Relaxed structures: I4/mmm In(101) on P63/mmc Tm(10-10)

10 cells of In(101) on 5 of Tm(10-10), with [12-1] along [2-423]; the film is strained by +2.4% and −0.2% in the plane and −1.7% along its normal. The learned potential PET-MAD placed the film on the substrate, for up to three pairs of terminations. DFT then relaxed up to 6 Å on each side of the interface, with the rest of the substrate held and the rest of the film rigid, and the same atoms of each slab alone.

The interface (In50Tm40), relaxed in r2SCAN+rVV10:
90
Lattice="-7.0957 5.4914 0 -3.5479 -10.9828 0 0 0 38.4" pbc="T T F"
Tm -5.334 -6.866 7.459
Tm -8.881 -1.374 7.459
Tm -5.333 -1.374 7.459
Tm -1.786 -1.374 7.459
Tm -5.333 4.117 7.459
Tm -3.56 -9.615 8.615
Tm -7.108 -4.124 8.615
Tm -3.56 -4.124 8.615
Tm -7.108 1.368 8.615
Tm -3.56 1.368 8.615
Tm -7.102 -6.866 10.59
Tm -3.554 -6.866 10.59
Tm -7.102 -1.375 10.59
Tm -3.554 -1.374 10.59
Tm -7.102 4.117 10.59
Tm -8.875 -4.121 11.697
Tm -5.327 -4.121 11.697
Tm -1.779 -4.121 11.697
Tm -5.327 1.37 11.697
Tm -1.779 1.37 11.697
Tm -8.872 -6.858 13.711
Tm -5.303 -6.849 13.728
Tm -5.328 -1.372 13.748
Tm -1.809 -1.356 13.736
Tm -8.878 -1.349 13.726
Tm -3.516 -9.551 14.714
Tm -3.601 1.348 14.748
Tm -7.053 -4.093 14.782
Tm -7.155 1.372 14.765
Tm -3.549 -4.084 14.954
Tm -7.057 -6.819 16.625
Tm -7.119 4.13 16.566
Tm -7.125 -1.344 16.665
Tm -3.545 -6.833 16.84
Tm -3.591 -1.347 16.995
Tm -5.327 -9.582 17.572
Tm -8.891 -4.215 17.698
Tm -5.369 1.561 17.715
Tm -5.368 -4.08 18.123
Tm -1.739 -4.11 18.142
In -5.639 -7.061 19.444
In -8.704 -1.63 19.429
In -1.176 -1.144 19.398
In -8.735 -6.84 19.486
In -5.839 -0.971 19.478
In -3.465 0.978 20.182
In -3.688 -9.336 20.314
In -3.511 -2.559 20.424
In -7.506 -4.331 20.643
In -3.596 -5.437 20.853
In -6.596 1.806 20.926
In -8.063 -0.907 22.398
In -5.158 -1.292 22.534
In -1.335 -0.487 22.542
In -5.297 -7.351 22.647
In -8.788 -6.653 22.65
In -1.91 -3.56 22.893
In -5.745 -4.257 22.991
In -9.563 -3.437 22.977
In -3.94 1.475 23.017
In -3.267 -7.367 25.461
In -6.46 -6.269 25.461
In -9.653 -5.171 25.461
In -3.976 -4.073 25.461
In -7.169 -2.974 25.461
In -1.493 -1.876 25.461
In -4.686 -0.778 25.461
In -7.879 0.32 25.461
In -2.202 1.419 25.461
In -5.396 2.517 25.461
In -3.875 -9.212 28.04
In -7.069 -8.114 28.04
In -4.585 -5.917 28.04
In -7.778 -4.819 28.04
In -2.102 -3.721 28.04
In -5.295 -2.622 28.04
In -8.488 -1.524 28.04
In -2.811 -0.426 28.04
In -6.004 0.673 28.04
In -6.714 3.967 28.04
In -5.189 -7.749 30.72
In -8.382 -6.651 30.72
In -2.705 -5.553 30.72
In -5.899 -4.454 30.72
In -9.092 -3.356 30.72
In -3.415 -2.258 30.72
In -6.608 -1.159 30.72
In -0.931 -0.061 30.72
In -4.125 1.037 30.72
In -7.318 2.135 30.72

The strained slab of I4/mmm In(101) alone (In50), relaxed in r2SCAN+rVV10:
50
Lattice="-7.0957 5.4914 0 -3.5479 -10.9828 0 0 0 24" pbc="T T F"
In -4.208 -8.675 6.625
In -7.4 -7.575 6.624
In -4.924 -5.378 6.624
In -8.117 -4.279 6.625
In -2.437 -3.184 6.624
In -5.63 -2.085 6.625
In -8.824 -0.981 6.625
In -3.14 0.109 6.626
In -6.332 1.208 6.625
In -7.045 4.498 6.626
In -5.526 -7.335 9.321
In -8.722 -6.237 9.321
In -3.049 -5.135 9.321
In -6.241 -4.041 9.322
In -9.43 -2.937 9.322
In -3.757 -1.841 9.322
In -6.947 -0.743 9.322
In -1.267 0.352 9.322
In -4.46 1.454 9.321
In -7.659 2.546 9.321
In -3.642 -6.937 11.991
In -6.835 -5.838 11.991
In -10.028 -4.74 11.991
In -4.351 -3.642 11.991
In -7.545 -2.544 11.991
In -1.868 -1.445 11.991
In -5.061 -0.347 11.991
In -8.254 0.751 11.991
In -2.578 1.85 11.991
In -5.771 2.948 11.991
In -4.251 -8.781 14.569
In -7.444 -7.683 14.569
In -4.96 -5.486 14.569
In -8.153 -4.388 14.569
In -2.477 -3.29 14.569
In -5.67 -2.192 14.569
In -8.863 -1.093 14.569
In -3.186 0.005 14.569
In -6.379 1.103 14.569
In -7.089 4.398 14.569
In -5.564 -7.318 17.249
In -8.757 -6.22 17.249
In -3.081 -5.122 17.249
In -6.274 -4.023 17.249
In -9.467 -2.925 17.249
In -3.79 -1.827 17.249
In -6.983 -0.729 17.249
In -1.307 0.37 17.249
In -4.5 1.468 17.249
In -7.693 2.566 17.249
